Relaxed structures: R3m GeTe(11-20) on I-42d CaGeN2(100)

3 cells of GeTe(11-20) on 2 of CaGeN2(100), with [1-100] along [001]; the film is strained by +1.1% and −2.3% in the plane and −0.1% along its normal. The learned potential PET-MAD placed the film on the substrate, for up to three pairs of terminations. DFT then relaxed up to 6 Å on each side of the interface, with the rest of the substrate held and the rest of the film rigid, and the same atoms of each slab alone.

The interface (28 Ca, 61 Ge, 56 N and 33 Te atoms), relaxed in r2SCAN+rVV10:
178
Lattice="0 7.0669 0 -10.8705 0 0 0 0 56" pbc="T T F"
N -7.6 0.065 7.592
N -2.165 0.065 7.592
N -9.196 2.83 7.611
N -3.761 2.83 7.611
Ca -7.935 5.045 8.328
Ca -2.5 5.045 8.328
Ca -5.449 0.143 8.394
Ca -0.014 0.143 8.394
Ge -8.079 1.562 8.428
Ge -2.644 1.562 8.428
Ge -10.455 3.284 8.768
Ge -5.019 3.284 8.768
N -6.616 2.614 9.251
N -1.181 2.614 9.251
N -9.876 4.641 9.81
N -4.441 4.641 9.81
N -9.026 1.238 10.046
N -3.59 1.238 10.046
N -6.795 6.224 10.296
N -1.36 6.224 10.296
Ge -8.179 0.031 11.215
Ge -2.743 0.031 11.215
Ca -8.167 3.447 11.158
Ca -2.732 3.447 11.158
Ge -5.467 5.347 11.238
Ge -0.031 5.347 11.238
Ca -5.473 1.644 11.334
Ca -0.038 1.644 11.334
N -9.555 6.245 12.151
N -4.12 6.245 12.151
N -6.368 4.351 12.538
N -0.933 4.351 12.538
N -7.249 0.808 12.645
N -1.814 0.808 12.645
N -9.512 2.65 13.018
N -4.076 2.65 13.018
Ca -5.435 0 13.947
Ca 0 0 13.947
Ge -8.153 1.767 13.947
Ge -2.718 1.767 13.947
Ge -5.435 3.533 13.947
Ge 0 3.533 13.947
Ca -8.153 5.3 13.947
Ca -2.718 5.3 13.947
N -6.794 2.65 14.875
N -1.359 2.65 14.875
N -9.081 0.883 15.305
N -3.646 0.883 15.305
N -9.942 4.417 15.305
N -4.507 4.417 15.305
N -6.794 6.184 15.736
N -1.359 6.184 15.736
Ge -8.153 0 16.664
Ge -2.718 0 16.664
Ca -5.435 1.767 16.664
Ca 0 1.767 16.664
Ca -8.153 3.533 16.664
Ca -2.718 3.533 16.664
Ge -5.435 5.3 16.664
Ge 0 5.3 16.664
N -9.512 6.184 17.593
N -4.076 6.184 17.593
N -7.224 0.883 18.023
N -1.789 0.883 18.023
N -6.364 4.417 18.023
N -0.928 4.417 18.023
N -9.512 2.65 18.453
N -4.076 2.65 18.453
Ca -5.435 0 19.382
Ca 0 0 19.382
Ge -8.153 1.767 19.382
Ge -2.718 1.767 19.382
Ge -5.435 3.533 19.382
Ge 0 3.533 19.382
Ca -8.153 5.3 19.382
Ca -2.718 5.3 19.382
N -6.794 2.65 20.31
N -1.359 2.65 20.31
N -9.076 0.801 20.68
N -3.62 0.824 20.702
N -9.907 4.333 20.794
N -4.494 4.345 20.801
N -6.796 6.038 21.154
N -1.338 6.081 21.177
Ge -8.094 7.058 22.036
Ge -2.634 0.023 22.063
Ca -10.739 2 22.056
Ca -5.247 1.994 22.085
Ca -7.999 3.633 22.133
Ca -2.576 3.712 22.079
Ge -10.787 5.319 22.134
Ge -5.369 5.352 22.136
N -3.992 6.238 23.032
N -7.091 1.066 23.131
N -9.419 6.188 23.062
N -1.658 1.026 23.293
N -0.828 4.348 23.449
N -6.287 4.57 23.6
N -9.359 2.644 24.02
N -3.772 3.032 24.011
Ge -7.865 1.708 24.664
Ge -2.587 1.781 24.691
Ca -5.505 0.053 24.819
Ca -10.671 0.394 24.832
Ge -5.301 3.635 24.918
Ge -10.729 3.668 24.895
Ca -2.688 5.275 24.879
Ca -8.236 5.147 24.987
N -6.332 2.269 25.515
N -3.349 0.411 25.664
N -1.141 2.483 25.731
N -8.377 0.28 25.768
Ge -8.98 0.827 27.432
Ge -1.841 3.054 27.42
Ge -5.477 5.248 27.354
Te -0.4 5.567 27.407
Te -3.767 0.688 27.644
Te -7.697 3.335 27.638
Ge -5.663 2.081 29.496
Te -4.096 4.363 29.493
Ge -1.792 6.715 29.474
Te -0.373 2.023 29.587
Ge -9.17 4.399 29.608
Te -7.595 6.685 29.559
Ge -9.104 0.797 31.596
Te -4.072 0.855 31.615
Te -7.652 3.164 31.646
Ge -1.859 3.155 31.647
Ge -5.533 5.559 31.615
Te -0.402 5.517 31.739
Ge -5.544 1.992 33.724
Te -0.417 1.978 33.726
Ge -9.168 4.348 33.724
Te -4.041 4.334 33.726
Te -7.664 6.69 33.726
Ge -1.921 6.703 33.724
Ge -9.168 0.814 35.81
Te -4.041 0.801 35.812
Te -7.664 3.156 35.812
Ge -1.921 3.17 35.81
Ge -5.544 5.525 35.81
Te -0.417 5.512 35.812
Ge -5.544 1.992 37.896
Te -0.417 1.978 37.898
Ge -9.168 4.348 37.896
Te -4.041 4.334 37.898
Te -7.664 6.69 37.898
Ge -1.921 6.703 37.896
Ge -9.168 0.814 39.982
Te -4.041 0.801 39.983
Te -7.664 3.156 39.983
Ge -1.921 3.17 39.982
Ge -5.544 5.525 39.982
Te -0.417 5.512 39.983
Ge -5.544 1.992 42.068
Te -0.417 1.978 42.069
Ge -9.168 4.348 42.068
Te -4.041 4.334 42.069
Te -7.664 6.69 42.069
Ge -1.921 6.703 42.068
Te -4.083 0.823 44.141
Ge -9.142 0.886 44.054
Te -7.707 3.178 44.141
Ge -1.895 3.241 44.054
Te -0.46 5.534 44.141
Ge -5.519 5.597 44.054
Te -0.479 1.991 46.297
Te -4.102 4.347 46.297
Te -7.726 6.702 46.297
Ge -5.721 2.03 46.502
Ge -9.344 4.385 46.502
Ge -2.097 6.741 46.502
Ge -9.324 0.992 48.109
Ge -2.077 3.347 48.109
Ge -5.7 5.703 48.109
Te -4.121 0.807 48.387
Te -7.745 3.163 48.387
Te -0.498 5.518 48.387

The strained slab of R3m GeTe(11-20) alone (33 Ge and 33 Te atoms), relaxed in r2SCAN+rVV10:
66
Lattice="0 7.0669 0 -10.8705 0 0 0 0 34.56" pbc="T T F"
Te -4.16 0.884 6.853
Te -7.785 3.239 6.853
Te -0.537 5.596 6.851
Ge -9.334 1.091 7.076
Ge -2.085 3.448 7.076
Ge -5.71 5.803 7.077
Ge -5.741 2.107 8.731
Ge -9.365 4.463 8.731
Ge -2.117 6.818 8.73
Te -0.5 2.071 8.895
Te -4.123 4.427 8.894
Te -7.747 6.783 8.895
Te -4.113 0.903 11.026
Te -7.736 3.259 11.026
Te -0.489 5.614 11.027
Ge -9.157 0.967 11.129
Ge -1.91 3.322 11.129
Ge -5.533 5.678 11.128
Ge -5.562 2.064 13.107
Te -0.435 2.05 13.109
Ge -9.185 4.42 13.107
Te -4.059 4.406 13.109
Te -7.682 6.762 13.109
Ge -1.939 6.775 13.107
Ge -9.185 0.886 15.193
Te -4.059 0.873 15.195
Te -7.682 3.228 15.195
Ge -1.939 3.242 15.193
Ge -5.562 5.597 15.193
Te -0.435 5.584 15.195
Ge -5.562 2.064 17.279
Te -0.435 2.05 17.281
Ge -9.185 4.42 17.279
Te -4.059 4.406 17.281
Te -7.682 6.762 17.281
Ge -1.939 6.775 17.279
Ge -9.185 0.886 19.365
Te -4.059 0.873 19.367
Te -7.682 3.228 19.367
Ge -1.939 3.242 19.365
Ge -5.562 5.597 19.365
Te -0.435 5.584 19.367
Ge -5.562 2.064 21.451
Te -0.435 2.05 21.453
Ge -9.185 4.42 21.451
Te -4.059 4.406 21.453
Te -7.682 6.762 21.453
Ge -1.939 6.775 21.451
Ge -9.16 0.958 23.437
Ge -1.913 3.313 23.437
Ge -5.537 5.669 23.437
Te -4.101 0.895 23.524
Te -7.725 3.25 23.524
Te -0.478 5.606 23.524
Te -0.497 2.063 25.68
Te -4.12 4.419 25.68
Te -7.744 6.774 25.68
Ge -5.739 2.102 25.885
Ge -9.362 4.457 25.885
Ge -2.115 6.813 25.885
Ge -9.342 1.063 27.492
Ge -2.095 3.419 27.492
Ge -5.718 5.775 27.492
Te -4.139 0.879 27.77
Te -7.763 3.235 27.77
Te -0.516 5.59 27.77

The interface (28 Ca, 61 Ge, 56 N and 33 Te atoms), relaxed in r2SCAN+rVV10:
178
Lattice="0 7.0669 0 -10.8705 0 0 0 0 56" pbc="T T F"
N -9.001 6.686 7.194
N -3.566 6.686 7.194
N -7.928 0.117 7.431
N -2.493 0.117 7.431
Ca -5.62 0.204 8.479
Ca -0.185 0.204 8.479
Ge -8.322 1.911 8.631
Ge -2.887 1.911 8.631
Ge -10.857 3.68 8.594
Ge -5.422 3.68 8.594
Ca -8.158 4.976 8.656
Ca -2.723 4.976 8.656
N -6.727 2.555 9.403
N -1.292 2.555 9.403
N -9.11 0.923 9.991
N -3.675 0.923 9.991
N -9.909 4.194 10.151
N -4.474 4.194 10.151
N -6.777 6.134 10.341
N -1.342 6.134 10.341
Ca -10.809 1.825 11.312
Ca -5.373 1.825 11.312
Ge -10.841 5.295 11.345
Ge -5.406 5.295 11.345
Ge -8.133 7.062 11.295
Ge -2.697 7.062 11.295
Ca -8.072 3.397 11.424
Ca -2.637 3.397 11.424
N -9.494 6.212 12.246
N -4.059 6.212 12.246
N -7.214 0.936 12.636
N -1.778 0.936 12.636
N -6.352 4.46 12.716
N -0.917 4.46 12.716
N -9.512 2.65 13.121
N -4.076 2.65 13.121
Ca -5.435 0 14.05
Ca 0 0 14.05
Ge -8.153 1.767 14.05
Ge -2.718 1.767 14.05
Ge -5.435 3.533 14.05
Ge 0 3.533 14.05
Ca -8.153 5.3 14.05
Ca -2.718 5.3 14.05
N -6.794 2.65 14.979
N -1.359 2.65 14.979
N -9.081 0.883 15.409
N -3.646 0.883 15.409
N -9.942 4.417 15.409
N -4.507 4.417 15.409
N -6.794 6.184 15.839
N -1.359 6.184 15.839
Ge -8.153 0 16.768
Ge -2.718 0 16.768
Ca -5.435 1.767 16.768
Ca 0 1.767 16.768
Ca -8.153 3.533 16.768
Ca -2.718 3.533 16.768
Ge -5.435 5.3 16.768
Ge 0 5.3 16.768
N -9.512 6.184 17.696
N -4.076 6.184 17.696
N -7.224 0.883 18.126
N -1.789 0.883 18.126
N -6.364 4.417 18.126
N -0.928 4.417 18.126
N -9.512 2.65 18.557
N -4.076 2.65 18.557
Ca -5.435 0 19.485
Ca 0 0 19.485
Ge -8.153 1.767 19.485
Ge -2.718 1.767 19.485
Ge -5.435 3.533 19.485
Ge 0 3.533 19.485
Ca -8.153 5.3 19.485
Ca -2.718 5.3 19.485
N -6.794 2.65 20.414
N -1.359 2.65 20.414
N -9.117 0.914 20.847
N -3.639 0.89 20.845
N -9.931 4.412 20.846
N -4.536 4.458 20.837
N -1.366 6.191 21.262
N -6.805 6.266 21.284
Ge -8.201 0.027 22.216
Ca -5.434 1.683 22.186
Ca -0.034 1.848 22.217
Ca -8.167 3.356 22.194
Ca -2.81 3.417 22.15
Ge -5.479 5.334 22.201
Ge -0.021 5.29 22.192
Ge -2.721 7.053 22.206
N -9.553 6.189 23.167
N -4.13 6.224 23.157
N -1.012 4.21 23.342
N -7.295 1.181 23.368
N -1.756 0.932 23.499
N -6.483 4.41 23.49
N -4.165 2.592 24.099
N -9.621 2.598 24.334
Ge -5.596 3.528 24.846
Ge -2.623 1.821 24.885
Ge -0.334 3.495 24.898
Ca -2.779 5.329 24.942
Ge -7.947 1.853 24.957
Ca -8.397 5.051 24.954
Ca -5.458 0.022 25.149
Ca -10.622 0.222 25.087
N -8.145 0.19 25.828
N -3.171 0.462 26.031
N -5.051 4.867 26.003
N -10.842 4.995 25.972
Ge -10.162 4.525 27.638
Ge -2.542 0.019 27.681
Te -4.212 4.244 27.794
Te -7.901 6.664 27.806
Te -0.399 1.856 27.985
Ge -5.866 2.014 28.12
Ge -9.358 0.848 29.852
Te -7.693 3.134 29.86
Ge -5.696 5.519 29.925
Te -4.251 0.854 29.957
Ge -1.889 3.137 30.01
Te -0.495 5.504 30.041
Ge -5.805 2.071 32.019
Te -4.186 4.349 31.964
Ge -9.277 4.419 32.013
Te -0.498 1.935 32.075
Te -7.728 6.651 32.075
Ge -2.028 6.685 32.1
Ge -9.235 0.8 34.121
Te -4.108 0.786 34.123
Te -7.731 3.142 34.123
Ge -1.987 3.155 34.121
Ge -5.611 5.511 34.121
Te -0.484 5.497 34.123
Ge -5.611 1.977 36.207
Te -0.484 1.964 36.209
Ge -9.235 4.333 36.207
Te -4.108 4.319 36.209
Te -7.731 6.675 36.209
Ge -1.987 6.689 36.207
Ge -9.235 0.8 38.293
Te -4.108 0.786 38.295
Te -7.731 3.142 38.295
Ge -1.987 3.155 38.293
Ge -5.611 5.511 38.293
Te -0.484 5.497 38.295
Ge -5.611 1.977 40.379
Te -0.484 1.964 40.381
Ge -9.235 4.333 40.379
Te -4.108 4.319 40.381
Te -7.731 6.675 40.381
Ge -1.987 6.689 40.379
Ge -9.235 0.8 42.465
Te -4.108 0.786 42.467
Te -7.731 3.142 42.467
Ge -1.987 3.155 42.465
Ge -5.611 5.511 42.465
Te -0.484 5.497 42.467
Ge -5.586 2.049 44.451
Te -0.527 1.986 44.538
Te -4.15 4.341 44.538
Ge -9.209 4.404 44.451
Te -7.774 6.697 44.538
Ge -1.962 6.76 44.451
Te -4.169 0.799 46.694
Te -7.793 3.154 46.694
Te -0.546 5.51 46.694
Ge -9.411 0.837 46.899
Ge -2.164 3.193 46.899
Ge -5.788 5.549 46.899
Ge -5.767 2.155 48.506
Ge -9.391 4.51 48.506
Ge -2.144 6.866 48.506
Te -0.565 1.97 48.784
Te -4.188 4.326 48.784
Te -7.812 6.682 48.784
